Relaxed point defects in Zn3PCl2F (Pm)

Each is one defect in a periodic cell, named by the atoms that it adds and removes. Nearby atoms may have rearranged, and its site needn't be the most stable one. Unless it was free, the lattice is the bulk crystal's, which may come from another functional.

One interstitial Ni atom (Cl16F8NiP8Zn24, charge +2), loosely relaxed in r2SCAN:
57
Lattice="-5.8368 7.7758 6.4167 5.8368 7.7758 -6.4167 -11.7354 0 -0.2151" pbc="T T T"
Cl -3.257 5.838 -4.468
Cl -3.312 9.717 -4.509
Cl -6.294 7.745 -4.348
Cl 2.582 9.7 -4.347
Cl 2.61 5.856 -4.231
Cl -0.468 7.871 -4.18
Zn -4.201 7.756 -3.41
Zn 1.592 7.855 -3.211
P -9.823 3.917 -1.269
P -3.855 11.698 -1.277
P -9.758 7.793 -1.217
P -3.864 7.807 -1.163
P -9.598 11.687 -1.238
P -3.86 3.839 -1.15
Ni -5.055 13.399 -0.978
F -6.818 14.204 -0.656
Zn -8.916 1.986 -0.596
Zn -8.853 5.833 -0.593
Zn -8.801 13.681 -0.562
Zn -8.836 9.705 -0.505
F -6.881 2.153 -0.388
F -6.818 5.793 -0.415
Zn -2.934 5.823 -0.439
F -6.784 9.505 -0.38
Zn -2.867 9.733 -0.411
Zn -2.969 1.887 -0.339
F -1.004 1.862 -0.279
F -0.949 5.888 -0.269
F -0.913 9.807 -0.299
F -0.932 13.48 -0.266
Zn -11.763 4.016 -0.163
Zn -11.591 11.673 -0.155
Zn -11.659 0.162 -0.128
Zn -11.72 7.791 -0.134
Zn -2.821 13.704 -0.117
Zn -5.95 0.433 0.037
Zn -5.833 3.975 -0.032
Zn -5.826 7.589 -0.049
Zn -5.712 11.103 0.013
Cl -9.149 5.837 1.927
Cl -12.204 3.878 2.047
Cl -3.259 5.855 2.037
Cl -9.105 9.677 1.999
Cl -3.325 9.771 2.005
Cl -12.202 7.823 2.073
Cl -12.107 11.635 2.065
Cl -6.309 11.679 2.089
Cl -6.236 3.918 2.208
Cl -6.289 7.712 2.162
Zn -10.082 3.885 2.869
Zn -10.11 7.76 2.979
Zn -10.039 11.657 3.019
Zn -4.224 7.767 3.122
Zn -4.272 11.666 3.148
Zn -4.156 3.928 3.174
P -15.601 7.804 5.127
P -9.895 7.673 5.273

One interstitial Ni atom (Cl16F8NiP8Zn24, charge +4), loosely relaxed in r2SCAN:
57
Lattice="-5.8368 7.7758 6.4167 5.8368 7.7758 -6.4167 -11.7354 0 -0.2151" pbc="T T T"
Zn -0.09 7.81 -6.424
Cl -3.29 5.84 -4.472
Cl -3.351 9.77 -4.52
Cl 2.578 5.828 -4.346
Cl -6.33 7.702 -4.338
Cl 2.626 9.662 -4.271
Cl -0.504 7.787 -4.212
Zn -4.242 7.766 -3.47
Zn 1.568 7.759 -3.304
P -9.783 3.898 -1.386
P -9.91 7.642 -1.235
P -3.905 7.844 -1.215
P -9.717 11.617 -1.249
P -3.988 11.714 -1.169
P -3.815 3.865 -1.137
Ni -10.945 5.612 -1.058
Zn -8.805 13.605 -0.561
Zn -8.775 1.952 -0.55
F -6.88 5.396 -0.49
F -0.978 6.42 -0.511
F -6.807 1.932 -0.411
Zn -8.874 9.657 -0.428
F -6.873 9.798 -0.407
Zn -2.926 9.792 -0.384
F -6.813 13.674 -0.403
Zn -8.674 5.9 -0.255
Zn -2.9 5.881 -0.339
Zn -2.913 13.609 -0.317
F -0.94 13.564 -0.265
F -0.928 1.729 -0.22
Zn -2.916 1.902 -0.229
F -0.964 9.894 -0.249
Zn -11.647 11.756 -0.081
Zn -5.973 11.814 -0.074
Zn -11.659 15.361 -0.114
Zn -11.583 3.33 -0.026
Zn -5.814 3.788 -0.033
Zn -11.763 8.172 -0.003
Zn -5.745 8.21 -0.001
Cl -12.174 3.913 2.041
Cl -3.232 5.819 2.047
Cl -9.109 9.678 1.987
Cl -3.286 9.719 2.016
Cl -9.048 5.848 2.082
Cl -6.28 7.733 2.099
Cl -12.127 11.661 2.124
Cl -6.36 11.672 2.14
Cl -6.257 3.779 2.198
Cl -12.175 7.843 2.175
Zn -10.091 3.906 2.989
Zn -10.084 7.806 3.047
Zn -10.038 11.684 3.024
Zn -4.272 11.655 2.982
Zn -4.218 7.737 3.102
Zn -4.223 3.868 3.155
P -15.585 7.796 5.125
P -9.778 7.77 5.301

One interstitial Ni atom (Cl16F8NiP8Zn24), loosely relaxed in r2SCAN:
57
Lattice="-5.8368 7.7758 6.4167 5.8368 7.7758 -6.4167 -11.7354 0 -0.2151" pbc="T T T"
Zn -5.909 7.87 -6.546
Cl -3.273 5.835 -4.497
Cl -3.316 9.753 -4.466
Cl 2.543 9.71 -4.389
Cl -6.3 7.851 -4.291
Cl 2.617 5.848 -4.202
Cl -0.463 7.808 -4.222
Zn -4.182 7.796 -3.415
Zn 1.608 7.832 -3.252
P -9.814 3.904 -1.252
P -9.728 11.677 -1.254
P -3.88 3.834 -1.18
P -3.868 7.703 -1.172
P -9.781 7.809 -1.241
P -3.54 11.679 -1.161
Ni -5.032 13.235 -1.071
F -6.884 14.119 -0.73
Zn -8.897 5.846 -0.599
Zn -8.857 13.665 -0.621
Zn -3.014 1.85 -0.522
Zn -8.893 1.981 -0.536
Zn -2.942 5.764 -0.471
Zn -8.842 9.727 -0.523
F -6.858 2.068 -0.387
F -6.852 5.781 -0.433
F -6.791 9.529 -0.437
Zn -3.013 9.624 -0.379
F -1.011 1.953 -0.262
F -0.971 9.67 -0.261
F -0.949 5.821 -0.249
Zn -5.68 11.199 -0.151
Zn -2.837 13.633 -0.162
F -0.891 13.789 -0.205
Zn -11.774 3.885 -0.141
Zn -5.845 3.93 -0.068
Zn -5.851 7.594 -0.098
Zn -11.75 7.769 -0.142
Zn -5.924 0.263 -0.042
Zn -0.016 11.582 -0.004
Cl -9.134 5.862 1.901
Cl -9.153 9.696 1.966
Cl -12.143 11.67 2.023
Cl -12.151 3.891 2.102
Cl -3.276 5.829 2.056
Cl -6.282 7.725 2.133
Cl -12.172 7.761 2.089
Cl -3.254 9.703 2.083
Cl -6.263 11.552 2.085
Cl -6.266 3.913 2.169
Zn -10.09 7.723 3.048
Zn -10.062 11.688 2.998
Zn -4.178 3.883 3.136
Zn -10.081 4.009 3.096
Zn -4.225 7.764 3.147
Zn -4.271 11.633 3.157
P -15.641 7.829 5.159
P -9.803 7.646 5.294

One interstitial Ni atom (Cl16F8NiP8Zn24, charge +1, atomic moments summing to 0.9 μB), loosely relaxed in r2SCAN:
57
Lattice="-5.8368 7.7758 6.4167 5.8368 7.7758 -6.4167 -11.7354 0 -0.2151" pbc="T T T"
Cl -3.257 5.842 -4.469
Cl -3.315 9.72 -4.51
Cl 2.608 5.849 -4.256
Cl -6.3 7.754 -4.334
Cl 2.581 9.708 -4.349
Cl -0.459 7.867 -4.192
Zn -4.197 7.765 -3.397
Zn 1.612 7.842 -3.234
P -9.817 3.918 -1.264
P -9.768 7.798 -1.228
P -3.842 7.786 -1.159
P -9.608 11.686 -1.238
P -3.822 11.653 -1.246
P -3.848 3.86 -1.146
Ni -5.06 13.391 -1.007
F -6.861 14.205 -0.661
Zn -8.911 1.976 -0.599
Zn -8.863 5.842 -0.586
Zn -8.825 13.686 -0.57
Zn -2.948 5.823 -0.468
Zn -8.836 9.707 -0.505
Zn -3.004 1.895 -0.4
F -6.872 2.131 -0.385
F -6.822 5.802 -0.41
F -6.785 9.514 -0.383
Zn -2.903 9.702 -0.402
F -1.014 1.902 -0.268
F -0.947 5.889 -0.258
F -0.922 9.805 -0.281
F -0.916 13.478 -0.267
Zn -11.77 4.022 -0.163
Zn -11.608 11.678 -0.16
Zn -2.831 13.631 -0.203
Zn -11.701 0.193 -0.124
Zn -5.808 7.603 -0.061
Zn -11.728 7.807 -0.126
Zn -5.916 0.396 0.008
Zn -5.821 3.973 -0.036
Zn -5.716 11.144 -0.019
Cl -9.157 5.845 1.931
Cl -9.112 9.681 1.992
Cl -3.304 9.759 2.039
Cl -12.187 3.887 2.058
Cl -3.262 5.855 2.052
Cl -12.186 7.819 2.089
Cl -12.107 11.638 2.07
Cl -6.302 11.639 2.105
Cl -6.239 3.919 2.208
Cl -6.295 7.715 2.153
Zn -10.072 3.891 2.924
Zn -10.099 7.766 3.039
Zn -10.038 11.659 3.033
Zn -4.231 7.769 3.122
Zn -4.26 11.676 3.145
Zn -4.148 3.914 3.168
P -15.639 7.806 5.133
P -9.818 7.704 5.305

One interstitial Co atom (Cl16CoF8P8Zn24, charge +3, atomic moments summing to 2.2 μB), relaxed in r2SCAN:
57
Lattice="-5.8368 7.7758 6.4167 5.8368 7.7758 -6.4167 -11.7354 0 -0.2151" pbc="T T T"
Cl -3.289 5.833 -4.496
Cl -6.336 7.765 -4.507
Cl -3.294 9.708 -4.459
Cl 2.577 9.731 -4.415
Cl -0.434 7.708 -4.285
Cl 2.67 5.834 -4.042
Zn -4.29 7.744 -3.448
Zn -4.285 11.53 -3.375
Zn 1.551 7.946 -3.243
P -9.714 11.659 -1.346
P -9.727 3.851 -1.242
P -3.886 3.871 -1.222
P -9.72 7.818 -1.24
P -3.891 7.797 -1.223
P -3.761 11.763 -1.136
Zn -8.661 5.832 -0.835
F -1.178 13.672 -0.847
Zn -8.682 1.92 -0.564
Zn -8.667 9.754 -0.585
Zn -2.927 1.953 -0.492
Zn -2.96 5.835 -0.539
Zn -2.934 9.715 -0.488
Zn -8.847 13.607 -0.487
F -6.721 1.817 -0.4
F -6.748 5.819 -0.41
F -6.717 9.887 -0.418
F -6.808 13.61 -0.445
F -0.919 2.103 -0.316
F -0.933 5.833 -0.286
F -0.924 9.549 -0.309
Zn -11.604 0.397 -0.218
Zn -11.592 11.235 -0.198
Zn -11.698 4.007 -0.111
Zn -11.694 7.652 -0.112
Zn -5.838 11.736 -0.118
Zn -5.852 15.481 -0.112
Zn -5.792 3.884 -0.024
Zn -5.788 7.701 -0.02
Zn -3.007 13.623 0.184
Cl -12.171 11.668 1.92
Cl -9.114 5.838 1.979
Cl -3.287 5.834 1.983
Cl -9.129 9.735 1.95
Cl -3.26 9.71 2
Cl -12.17 3.931 2.117
Cl -12.175 7.732 2.114
Cl -6.266 11.742 2.127
Cl -6.31 3.86 2.175
Cl -6.308 7.805 2.173
Zn -4.178 3.906 3.047
Zn -4.174 7.761 3.049
Zn -10.128 7.924 3.037
Zn -10.116 11.694 2.97
Zn -4.288 11.493 3.173
Co -8.448 5.852 4.189
P -15.539 7.785 5.072
P -9.624 7.698 5.279

One interstitial Co atom (Cl16CoF8P8Zn24, charge +1, atomic moments summing to 1.9 μB), loosely relaxed in r2SCAN:
57
Lattice="-5.8368 7.7758 6.4167 5.8368 7.7758 -6.4167 -11.7354 0 -0.2151" pbc="T T T"
Cl -3.257 5.856 -4.468
Cl -3.33 9.767 -4.461
Cl 2.571 9.711 -4.359
Cl 2.589 5.861 -4.281
Cl -6.303 7.767 -4.326
Cl -0.462 7.865 -4.207
Zn -4.2 7.785 -3.394
Zn 1.608 7.845 -3.238
P -9.823 3.917 -1.255
P -3.85 7.74 -1.158
P -9.763 7.798 -1.233
P -3.749 11.612 -1.18
P -9.627 11.681 -1.239
Co -5.129 13.34 -1.217
P -3.856 3.849 -1.148
F -6.867 14.165 -0.656
Zn -8.913 1.992 -0.554
Zn -8.864 5.84 -0.591
Zn -8.855 13.682 -0.562
Zn -2.943 5.795 -0.468
Zn -8.834 9.708 -0.513
Zn -2.989 1.898 -0.42
F -6.873 2.121 -0.371
F -6.826 5.801 -0.403
F -6.783 9.515 -0.388
Zn -2.889 9.619 -0.392
F -0.992 1.919 -0.256
F -0.945 5.868 -0.251
F -0.918 9.791 -0.277
F -0.925 13.53 -0.259
Zn -11.635 11.696 -0.17
Zn -2.866 13.621 -0.228
Zn -11.71 0.155 -0.123
Zn -11.777 3.971 -0.149
Zn -11.726 7.779 -0.14
Zn -5.907 0.388 -0.001
Zn -5.822 3.977 -0.034
Zn -5.813 7.608 -0.049
Zn -5.701 11.146 -0.026
Cl -9.147 5.858 1.93
Cl -9.105 9.708 1.981
Cl -3.284 9.75 2.047
Cl -12.191 3.901 2.084
Cl -3.26 5.863 2.056
Cl -12.162 7.813 2.085
Cl -6.287 11.637 2.099
Cl -12.111 11.66 2.063
Cl -6.236 3.927 2.208
Cl -6.286 7.731 2.167
Zn -10.092 3.956 2.993
Zn -10.061 7.803 3.017
Zn -10.046 11.686 3.033
Zn -4.219 7.774 3.137
Zn -4.249 11.679 3.148
Zn -4.146 3.921 3.164
P -15.631 7.823 5.152
P -9.802 7.717 5.294

One interstitial Co atom (Cl16CoF8P8Zn24, charge -1), relaxed in r2SCAN:
57
Lattice="-5.8368 7.7758 6.4167 5.8368 7.7758 -6.4167 -11.7354 0 -0.2151" pbc="T T T"
Cl -0.455 7.672 -4.56
Cl -3.386 5.865 -4.424
Cl -3.275 9.792 -4.388
Cl 2.456 9.761 -4.38
Cl -6.322 8.098 -4.278
Cl 2.667 5.867 -4.085
Zn -4.265 7.847 -3.349
Zn 1.425 7.872 -3.299
Co -4.053 13.355 -1.544
P -9.986 3.874 -1.311
P -9.91 7.791 -1.313
P -3.87 3.913 -1.217
P -10.057 11.641 -1.211
P -2.723 11.703 -1.2
P -4.078 7.765 -1.105
Zn -8.975 5.823 -0.796
Zn -8.778 2.083 -0.623
F -6.913 2.521 -0.605
F -6.943 5.862 -0.554
Zn -9.013 9.736 -0.58
F -7.072 9.385 -0.526
F -7.154 13.412 -0.517
Zn -9.161 13.579 -0.501
Zn -3.174 1.948 -0.396
Zn -3.061 5.87 -0.435
Zn -3.069 9.621 -0.418
Zn -5.32 11.887 -0.371
F -1.096 2.047 -0.255
Zn -0.485 11.574 -0.273
Zn -5.866 4.106 -0.172
F -1.059 5.832 -0.21
F -1.074 9.308 -0.217
Zn -5.675 14.645 -0.204
Zn -11.586 0.447 -0.106
Zn -11.774 7.661 -0.074
Zn -6.086 7.751 -0.08
F -0.682 14.217 -0.137
Zn -0.154 3.945 0.09
Zn -2.485 13.683 0.132
Cl -9.098 5.819 1.679
Cl -6.125 11.488 1.725
Cl -12.182 11.621 1.937
Cl -9.161 9.687 1.963
Cl -12.149 3.912 2.117
Cl -6.278 4.03 2.08
Cl -3.273 5.846 2.094
Cl -3.207 9.647 2.105
Cl -12.09 7.665 2.192
Cl -6.293 7.744 2.227
Zn -9.929 7.582 2.983
Zn -10.166 11.623 2.977
Zn -10.002 3.977 3.115
Zn -4.303 11.506 3.095
Zn -4.289 3.964 3.183
Zn -4.227 7.774 3.213
P -15.484 7.884 5.203
P -9.552 7.649 5.259

One interstitial Co atom (Cl16CoF8P8Zn24, charge -3), loosely relaxed in r2SCAN:
57
Lattice="-5.8368 7.7758 6.4167 5.8368 7.7758 -6.4167 -11.7354 0 -0.2151" pbc="T T T"
Cl -0.275 7.782 -4.603
Cl -3.464 5.827 -4.477
Cl -6.373 8.183 -4.524
Cl -3.215 9.657 -4.412
Cl 2.499 9.813 -4.44
Cl 2.785 5.831 -3.801
Zn -4.397 7.836 -3.519
Zn 1.565 7.991 -3.255
P -4.109 3.907 -1.282
P -9.869 7.804 -1.253
P -4.094 7.763 -1.265
P -9.92 11.583 -1.283
Co -3.871 13.655 -1.279
P -9.83 3.839 -1.241
P -2.594 11.826 -1.15
Zn -3.072 2.005 -0.712
Zn -8.947 5.833 -0.714
Zn -3.106 9.692 -0.685
Zn -3.131 5.828 -0.571
Zn -9.212 13.602 -0.575
F -6.98 2.222 -0.522
F -6.927 5.834 -0.502
F -7.023 9.383 -0.533
Zn -8.935 1.913 -0.401
F -1.177 2.614 -0.403
F -1.19 9.102 -0.431
Zn -8.968 9.724 -0.411
Zn -0.37 11.618 -0.401
F -7.215 13.62 -0.399
Zn -5.464 12.359 -0.286
Zn -5.496 14.947 -0.326
F -1.094 5.817 -0.231
Zn -6.043 7.727 -0.151
Zn -6.042 3.915 -0.146
Zn -11.743 4.047 -0.087
Zn -11.797 7.625 -0.128
F -0.399 13.6 0.392
Zn -2.357 13.641 0.475
Cl -9.221 5.86 1.707
Cl -6.111 11.669 1.819
Cl -12.228 11.253 1.876
Cl -3.305 5.818 1.992
Cl -3.359 9.631 1.98
Cl -9.075 9.768 1.996
Cl -6.313 3.973 2.116
Cl -6.31 7.68 2.119
Cl -12.198 7.801 2.142
Cl -12.107 3.872 2.195
Zn -10.249 11.593 2.879
Zn -4.234 3.892 3.121
Zn -4.239 7.758 3.119
Zn -4.271 11.455 3.174
Zn -10.291 4.424 3.464
Zn -10.458 7.216 3.46
P -15.745 7.85 5.131
P -8.39 7.651 5.275
Zn -6.184 7.824 6.039

One interstitial Co atom (Cl16CoF8P8Zn24, charge -2, atomic moments summing to 0.9 μB), relaxed in r2SCAN:
57
Lattice="-5.8368 7.7758 6.4167 5.8368 7.7758 -6.4167 -11.7354 0 -0.2151" pbc="T T T"
Cl -3.408 5.994 -4.462
Cl 2.421 9.757 -4.422
Cl -3.328 9.871 -4.368
Cl -6.33 8.206 -4.321
Cl -0.383 7.598 -4.103
Cl 2.904 5.944 -3.957
Zn -4.275 7.918 -3.387
Zn -4.46 11.675 -3.223
Zn 1.656 7.928 -3.125
P -10.016 3.949 -1.361
Co -4.23 13.037 -1.37
P -9.962 11.694 -1.288
P -3.804 3.888 -1.209
P -9.54 7.87 -1.159
P -4.11 7.799 -1.139
P -2.51 11.701 -1.073
Zn -5.772 11.389 -0.92
Zn -8.813 2.157 -0.679
Zn -3.287 1.769 -0.552
F -6.955 2.608 -0.63
Zn -8.927 5.781 -0.62
Zn -9.181 13.668 -0.566
F -6.858 5.826 -0.509
Zn -3.04 5.905 -0.479
F -1.007 8.995 -0.453
Zn -2.908 9.589 -0.493
F -6.865 9.767 -0.543
F -7.241 13.37 -0.455
F -1.182 1.972 -0.435
F -1.014 5.929 -0.357
Zn -0.359 11.743 -0.366
Zn -8.981 9.906 -0.321
Zn -11.643 0.467 -0.168
Zn -5.792 4.09 -0.158
Zn -11.551 7.575 -0.171
F -0.752 14.265 -0.181
Zn -0.272 3.899 -0.133
Zn -6.112 7.779 -0.111
Zn -2.566 13.695 0.162
Zn -5.659 14.132 0.408
Cl -9.095 5.71 1.739
Cl -5.981 11.925 1.74
Cl -12.345 3.936 1.85
Cl -12.067 11.607 1.898
Cl -8.894 9.983 1.998
Cl -6.246 4.027 2.083
Cl -3.309 5.956 2.05
Cl -12.074 7.835 2.082
Cl -3.225 9.699 2.066
Cl -6.338 7.836 2.163
Zn -10.082 11.71 2.97
Zn -4.159 11.661 3.033
Zn -4.224 3.963 3.11
Zn -4.265 7.872 3.175
Zn -10.608 6.72 3.324
P -15.527 7.962 5.165
P -9.91 7.446 5.493

One interstitial Co atom (Cl16CoF8P8Zn24, atomic moments summing to 1.2 μB), loosely relaxed in r2SCAN:
57
Lattice="-5.8368 7.7758 6.4167 5.8368 7.7758 -6.4167 -11.7354 0 -0.2151" pbc="T T T"
Zn -5.966 7.904 -6.522
Cl -3.247 5.831 -4.502
Cl -3.279 9.69 -4.491
Cl 2.568 9.729 -4.358
Cl 2.597 5.822 -4.264
Cl -6.304 7.8 -4.277
Cl -0.438 7.808 -4.228
Zn -4.175 7.748 -3.396
Zn 1.638 7.805 -3.266
P -9.737 3.923 -1.228
P -3.886 3.878 -1.166
P -9.776 7.817 -1.249
P -3.825 7.761 -1.154
P -9.681 11.691 -1.23
P -3.7 11.678 -1.2
Co -5.215 13.319 -1.091
F -6.953 14.411 -0.909
Zn -8.837 13.708 -0.663
Zn -8.894 1.949 -0.564
Zn -8.838 5.878 -0.6
Zn -2.975 1.943 -0.459
Zn -2.929 5.804 -0.476
Zn -8.823 9.727 -0.526
F -6.841 2.069 -0.389
F -6.805 5.828 -0.422
F -6.801 9.517 -0.376
Zn -2.971 9.701 -0.381
Zn -2.854 13.599 -0.286
F -0.984 2.01 -0.215
F -0.93 5.839 -0.237
F -0.942 9.727 -0.249
Zn -11.713 11.694 -0.191
F -0.879 13.631 -0.194
Zn -11.71 3.963 -0.127
Zn -5.855 3.969 -0.051
Zn -5.808 7.66 -0.076
Zn -11.738 7.812 -0.129
Zn -5.86 0.339 -0.031
Zn -5.919 11.359 -0.023
Cl -9.109 5.86 1.915
Cl -9.154 9.678 1.984
Cl -12.108 3.89 2.113
Cl -3.265 5.844 2.069
Cl -6.291 7.699 2.141
Cl -12.167 7.759 2.102
Cl -3.237 9.705 2.087
Cl -12.125 11.659 2.062
Cl -6.252 3.906 2.19
Cl -6.287 11.434 2.313
Zn -9.974 3.907 2.996
Zn -10.04 11.674 3.007
Zn -10.083 7.72 3.06
Zn -4.238 7.788 3.131
Zn -4.158 3.905 3.169
Zn -4.214 11.645 3.179
P -15.727 7.833 5.153
P -9.723 7.713 5.315

One interstitial Co atom (Cl16CoF8P8Zn24, charge +2, atomic moments summing to 2.7 μB), loosely relaxed in r2SCAN:
57
Lattice="-5.8368 7.7758 6.4167 5.8368 7.7758 -6.4167 -11.7354 0 -0.2151" pbc="T T T"
Cl -3.283 5.83 -4.51
Cl -3.333 9.754 -4.522
Cl -0.521 7.785 -4.363
Cl 2.509 5.832 -4.323
Cl -6.298 7.703 -4.318
Cl 2.519 9.675 -4.309
Zn -4.205 7.73 -3.397
Zn -4.302 11.596 -3.372
Zn -4.115 3.904 -3.327
Zn 1.506 7.794 -3.313
P -9.934 3.935 -1.331
P -9.829 7.729 -1.266
P -9.748 11.618 -1.266
P -3.809 7.791 -1.179
P -3.902 11.685 -1.169
P -3.599 3.912 -1.118
Zn -8.482 5.808 -0.944
F -6.945 2.601 -0.677
Zn -8.767 2.014 -0.58
F -6.648 5.837 -0.621
Zn -8.834 13.583 -0.605
Zn -8.826 9.686 -0.519
Zn -2.987 9.76 -0.51
Zn -2.901 13.585 -0.521
F -6.818 9.654 -0.424
F -6.823 13.399 -0.433
F -0.968 1.6 -0.272
Zn -3.059 1.88 -0.342
Co -10.836 5.776 -0.267
Zn -2.927 5.904 -0.325
F -0.959 9.932 -0.271
F -0.911 13.574 -0.252
Zn -5.643 3.947 -0.134
F -0.949 6.373 -0.146
Zn -5.868 11.503 -0.091
Zn -11.647 11.769 -0.058
Zn -11.615 15.342 -0.113
Zn -11.654 3.154 -0.042
Zn -5.724 7.886 -0.038
Zn -11.749 8.278 -0.027
Zn -5.704 14.986 -0.022
Cl -9.488 5.813 1.773
Cl -9.124 9.671 1.931
Cl -12.24 3.735 2.034
Cl -3.321 9.754 2.044
Cl -6.271 4.011 2.084
Cl -3.203 5.851 2.13
Cl -6.297 7.696 2.134
Cl -6.382 11.596 2.119
Cl -12.214 8.052 2.173
Cl -12.073 11.71 2.167
Zn -4.311 11.643 3.024
Zn -4.272 3.917 3.142
Zn -10.132 7.835 3.062
Zn -4.22 7.773 3.142
P -15.507 7.815 5.156
P -9.704 7.735 5.26
